Relaxed structures from a DFT study of the reaction Cl* + SiMe3* → SiMe3Cl (ligand's removal by a reducing agent's fragment; following SiMe3Cl → SiMe3* + Cl*; the grafted Si is bonded to one Al of the surface) on bare Al(111)

They can include metastable forms and reference structures, such as a clean host or a free molecule. Learned potentials proposed many of the starting structures, and made any amorphous part.

A slab (Al64C3ClH9Si), relaxed in r2SCAN+rVV10 with the first 32 atoms held:
78
Lattice="11.281 0 0 -5.6405 9.7696 0 0 0 25" pbc="T T F"
Al 0 1.628 6
Al 2.82 1.628 6
Al 5.641 1.628 6
Al 8.461 1.628 6
Al -1.41 4.071 6
Al 1.41 4.071 6
Al 4.23 4.071 6
Al 7.051 4.071 6
Al -2.82 6.513 6
Al 0 6.513 6
Al 2.82 6.513 6
Al 5.641 6.513 6
Al -4.23 8.956 6
Al -1.41 8.956 6
Al 1.41 8.956 6
Al 4.23 8.956 6
Al 1.41 0.814 8.303
Al 4.23 0.814 8.303
Al 7.051 0.814 8.303
Al 9.871 0.814 8.303
Al 0 3.257 8.303
Al 2.82 3.257 8.303
Al 5.64 3.257 8.303
Al 8.461 3.257 8.303
Al -1.41 5.699 8.303
Al 1.41 5.699 8.303
Al 4.23 5.699 8.303
Al 7.051 5.699 8.303
Al -2.82 8.141 8.303
Al 0 8.141 8.303
Al 2.82 8.141 8.303
Al 5.641 8.141 8.303
Al 2.82 0.028 10.605
Al 5.639 0.004 10.567
Al 1.434 2.428 10.605
Al 4.209 2.43 10.607
Al 7.049 2.445 10.577
Al -1.413 2.451 10.564
Al -2.82 4.885 10.578
Al -0.005 4.884 10.576
Al 2.823 4.881 10.567
Al 5.642 4.881 10.578
Al -4.225 7.32 10.564
Al -1.413 7.323 10.576
Al 1.407 7.325 10.565
Al 4.231 7.355 10.598
Al 2.845 9.756 10.599
Al 5.62 9.757 10.583
Al -0.018 1.635 12.831
Al -4.234 8.935 12.831
Al 5.645 1.626 12.869
Al 8.457 1.641 12.86
Al -1.416 4.079 12.888
Al 1.405 4.084 12.862
Al 4.231 4.075 12.869
Al 7.054 4.072 12.89
Al -2.815 6.503 12.888
Al -0.006 6.509 12.887
Al 2.811 6.509 12.856
Al 5.65 6.503 12.86
Al -1.401 8.944 12.861
Al 1.402 8.949 12.856
Al 2.817 1.625 13.15
Al 4.231 8.955 13.235
Cl 4.259 8.977 15.438
Si 2.716 1.566 15.683
H 0.265 1.95 16.006
H 1.139 3.491 16.022
H -3.87 9.041 16.001
H -2.099 8.987 16.009
H 5.16 1.922 16.11
H 4.298 3.464 16.11
C 1.184 2.444 16.332
C -2.969 9.568 16.325
C 4.232 2.415 16.409
H 1.199 2.421 17.427
H -2.976 9.589 17.42
H 4.175 2.383 17.502

A slab (Al64C3ClH9Si), relaxed in r2SCAN+rVV10 with the first 32 atoms held:
78
Lattice="11.281 0 0 -5.6405 9.7696 0 0 0 25" pbc="T T F"
Al 0 1.628 6
Al 2.82 1.628 6
Al 5.641 1.628 6
Al 8.461 1.628 6
Al -1.41 4.071 6
Al 1.41 4.071 6
Al 4.23 4.071 6
Al 7.051 4.071 6
Al -2.82 6.513 6
Al 0 6.513 6
Al 2.82 6.513 6
Al 5.641 6.513 6
Al -4.23 8.956 6
Al -1.41 8.956 6
Al 1.41 8.956 6
Al 4.23 8.956 6
Al 1.41 0.814 8.303
Al 4.23 0.814 8.303
Al 7.051 0.814 8.303
Al 9.871 0.814 8.303
Al 0 3.257 8.303
Al 2.82 3.257 8.303
Al 5.64 3.257 8.303
Al 8.461 3.257 8.303
Al -1.41 5.699 8.303
Al 1.41 5.699 8.303
Al 4.23 5.699 8.303
Al 7.051 5.699 8.303
Al -2.82 8.141 8.303
Al 0 8.141 8.303
Al 2.82 8.141 8.303
Al 5.641 8.141 8.303
Al 2.821 0.028 10.606
Al 5.639 0.004 10.566
Al 1.435 2.429 10.604
Al 4.209 2.43 10.607
Al 7.05 2.445 10.577
Al -1.412 2.451 10.565
Al -2.82 4.885 10.579
Al -0.005 4.885 10.577
Al 2.823 4.881 10.567
Al 5.643 4.882 10.579
Al -4.224 7.319 10.564
Al -1.413 7.323 10.578
Al 1.406 7.325 10.566
Al 4.231 7.355 10.596
Al 2.846 9.756 10.597
Al 5.621 9.758 10.579
Al -0.017 1.633 12.831
Al -4.234 8.937 12.829
Al 5.648 1.626 12.865
Al 8.459 1.64 12.86
Al -1.413 4.077 12.89
Al 1.407 4.086 12.86
Al 4.23 4.077 12.87
Al 7.055 4.072 12.892
Al -2.813 6.502 12.889
Al -0.005 6.511 12.888
Al 2.815 6.515 12.856
Al 5.651 6.506 12.859
Al -1.401 8.944 12.863
Al 1.405 8.95 12.857
Al 2.82 1.626 13.151
Al 4.239 8.957 13.25
Cl 4.249 8.986 15.45
Si 2.746 1.555 15.685
H 0.314 2.014 16.046
H 1.231 3.53 16.016
H -2.153 8.945 16.007
H -3.921 9.067 16.009
H 5.208 1.821 16.078
H 4.4 3.393 16.108
C 1.252 2.488 16.346
C -2.998 9.559 16.327
C 4.302 2.343 16.397
H 1.287 2.486 17.441
H -2.998 9.581 17.423
H 4.261 2.3 17.491

A slab (Al64C3ClH9Si), relaxed in r2SCAN+rVV10 with the first 32 atoms held:
78
Lattice="11.281 0 0 -5.6405 9.7696 0 0 0 25" pbc="T T F"
Al 0 1.628 6
Al 2.82 1.628 6
Al 5.641 1.628 6
Al 8.461 1.628 6
Al -1.41 4.071 6
Al 1.41 4.071 6
Al 4.23 4.071 6
Al 7.051 4.071 6
Al -2.82 6.513 6
Al 0 6.513 6
Al 2.82 6.513 6
Al 5.641 6.513 6
Al -4.23 8.956 6
Al -1.41 8.956 6
Al 1.41 8.956 6
Al 4.23 8.956 6
Al 1.41 0.814 8.303
Al 4.23 0.814 8.303
Al 7.051 0.814 8.303
Al 9.871 0.814 8.303
Al 0 3.257 8.303
Al 2.82 3.257 8.303
Al 5.64 3.257 8.303
Al 8.461 3.257 8.303
Al -1.41 5.699 8.303
Al 1.41 5.699 8.303
Al 4.23 5.699 8.303
Al 7.051 5.699 8.303
Al -2.82 8.141 8.303
Al 0 8.141 8.303
Al 2.82 8.141 8.303
Al 5.641 8.141 8.303
Al 0.006 0 10.558
Al 2.82 0.026 10.605
Al 5.636 -0.001 10.553
Al 8.462 0.029 10.595
Al 1.433 2.433 10.607
Al 4.208 2.433 10.605
Al 7.077 2.431 10.599
Al 9.845 2.432 10.595
Al -2.82 4.888 10.565
Al 0 4.881 10.577
Al 2.82 4.882 10.566
Al 5.643 4.883 10.571
Al -4.228 7.326 10.579
Al -1.412 7.322 10.573
Al 1.413 7.325 10.575
Al 4.229 7.326 10.575
Al -0.008 1.619 12.841
Al 5.641 1.619 12.841
Al -1.413 4.082 12.859
Al 1.411 4.083 12.871
Al 4.233 4.09 12.855
Al 7.053 4.086 12.857
Al -2.82 6.513 12.886
Al 0 6.511 12.886
Al 2.82 6.512 12.884
Al 5.642 6.515 12.885
Al -4.232 8.945 12.87
Al -1.404 8.938 12.853
Al 1.403 8.947 12.851
Al 4.237 8.949 12.857
Al 2.822 1.627 13.149
Al 8.462 1.627 13.249
Cl 8.412 1.635 15.447
Si 2.87 1.638 15.684
H 4.735 0.009 16.035
H 0.597 2.635 16.046
H 4.891 3.081 16.014
H 3.417 4.062 16.017
H -2.465 8.94 16.02
H 0.512 0.876 16.066
C 3.689 0.078 16.347
C 3.846 3.109 16.337
C 1.121 1.732 16.368
H 3.671 0.097 17.442
H 3.838 3.091 17.432
H 1.156 1.743 17.463

A slab (Al64C3ClH9Si), relaxed in r2SCAN+rVV10 with the first 32 atoms held:
78
Lattice="11.281 0 0 -5.6405 9.7696 0 0 0 25" pbc="T T F"
Al 0 1.628 6
Al 2.82 1.628 6
Al 5.64 1.628 6
Al 8.461 1.628 6
Al -1.41 4.071 6
Al 1.41 4.071 6
Al 4.23 4.071 6
Al 7.051 4.071 6
Al -2.82 6.513 6
Al 0 6.513 6
Al 2.82 6.513 6
Al 5.64 6.513 6
Al -4.23 8.956 6
Al -1.41 8.956 6
Al 1.41 8.956 6
Al 4.23 8.956 6
Al 1.41 0.814 8.303
Al 4.23 0.814 8.303
Al 7.051 0.814 8.303
Al 9.871 0.814 8.303
Al 0 3.257 8.303
Al 2.82 3.257 8.303
Al 5.64 3.257 8.303
Al 8.461 3.257 8.303
Al -1.41 5.699 8.303
Al 1.41 5.699 8.303
Al 4.23 5.699 8.303
Al 7.051 5.699 8.303
Al -2.82 8.141 8.303
Al 0 8.141 8.303
Al 2.82 8.141 8.303
Al 5.64 8.141 8.303
Al 5.64 0.028 10.606
Al 8.459 0.004 10.567
Al -1.412 2.445 10.577
Al 4.254 2.428 10.606
Al 7.029 2.43 10.608
Al 1.407 2.451 10.564
Al -2.819 4.882 10.578
Al 0 4.885 10.579
Al 2.815 4.884 10.577
Al 5.643 4.881 10.567
Al -1.404 7.32 10.564
Al 1.407 7.323 10.577
Al 4.227 7.325 10.565
Al -4.23 7.355 10.599
Al -5.616 9.756 10.599
Al -2.841 9.758 10.583
Al 2.802 1.636 12.832
Al -1.413 8.936 12.831
Al -0.004 1.642 12.86
Al 8.465 1.626 12.868
Al -1.407 4.073 12.891
Al 1.405 4.08 12.888
Al 4.225 4.085 12.861
Al 7.051 4.075 12.869
Al -2.81 6.503 12.861
Al 0.005 6.504 12.888
Al 2.814 6.509 12.887
Al 5.631 6.509 12.856
Al 1.42 8.944 12.861
Al 4.222 8.949 12.856
Al 5.638 1.626 13.151
Al -4.23 8.955 13.231
Cl -4.198 8.978 15.433
Si 5.538 1.564 15.685
H 3.089 1.963 16.008
H 3.973 3.498 16.025
H -1.056 9.042 16.005
H 0.715 8.984 16.018
H 7.984 1.91 16.11
H 7.128 3.456 16.109
C 4.011 2.451 16.334
C -0.154 9.567 16.33
C 7.058 2.407 16.409
H 4.026 2.427 17.43
H -0.164 9.591 17.425
H 7.002 2.376 17.503

A slab (Al64C3ClH9Si), relaxed in r2SCAN+rVV10 with the first 32 atoms held:
78
Lattice="11.281 0 0 -5.6405 9.7696 0 0 0 27.5" pbc="T T F"
Al 0 1.628 6
Al 2.82 1.628 6
Al 5.641 1.628 6
Al 8.461 1.628 6
Al -1.41 4.071 6
Al 1.41 4.071 6
Al 4.23 4.071 6
Al 7.051 4.071 6
Al -2.82 6.513 6
Al 0 6.513 6
Al 2.82 6.513 6
Al 5.641 6.513 6
Al -4.23 8.956 6
Al -1.41 8.956 6
Al 1.41 8.956 6
Al 4.23 8.956 6
Al 1.41 0.814 8.303
Al 4.23 0.814 8.303
Al 7.051 0.814 8.303
Al 9.871 0.814 8.303
Al 0 3.257 8.303
Al 2.82 3.257 8.303
Al 5.64 3.257 8.303
Al 8.461 3.257 8.303
Al -1.41 5.699 8.303
Al 1.41 5.699 8.303
Al 4.23 5.699 8.303
Al 7.051 5.699 8.303
Al -2.82 8.141 8.303
Al 0 8.141 8.303
Al 2.82 8.141 8.303
Al 5.641 8.141 8.303
Al 2.82 0.028 10.605
Al 5.638 0.005 10.567
Al 1.434 2.428 10.605
Al 4.209 2.43 10.607
Al 7.048 2.446 10.577
Al -1.413 2.451 10.564
Al -2.821 4.885 10.578
Al -0.005 4.885 10.576
Al 2.823 4.881 10.567
Al 5.642 4.881 10.578
Al -4.225 7.32 10.564
Al -1.413 7.324 10.576
Al 1.407 7.325 10.565
Al 4.231 7.355 10.597
Al 2.844 9.757 10.597
Al 5.619 9.758 10.582
Al -0.019 1.635 12.831
Al -4.234 8.936 12.831
Al 5.645 1.626 12.869
Al 8.457 1.641 12.86
Al -1.416 4.08 12.888
Al 1.405 4.085 12.861
Al 4.231 4.076 12.869
Al 7.054 4.072 12.89
Al -2.815 6.504 12.888
Al -0.006 6.51 12.886
Al 2.812 6.51 12.856
Al 5.65 6.504 12.861
Al -1.4 8.944 12.862
Al 1.403 8.95 12.856
Al 2.817 1.626 13.149
Al 4.231 8.956 13.245
Cl 4.269 8.975 15.446
Si 2.722 1.561 15.682
H 0.27 1.943 16.003
H 1.144 3.485 16.017
H -3.865 9.037 16.002
H -2.094 8.982 16.014
H 5.166 1.92 16.109
H 4.3 3.461 16.109
C 1.189 2.438 16.329
C -2.964 9.564 16.327
C 4.237 2.412 16.408
H 1.203 2.417 17.424
H -2.974 9.587 17.422
H 4.179 2.38 17.502
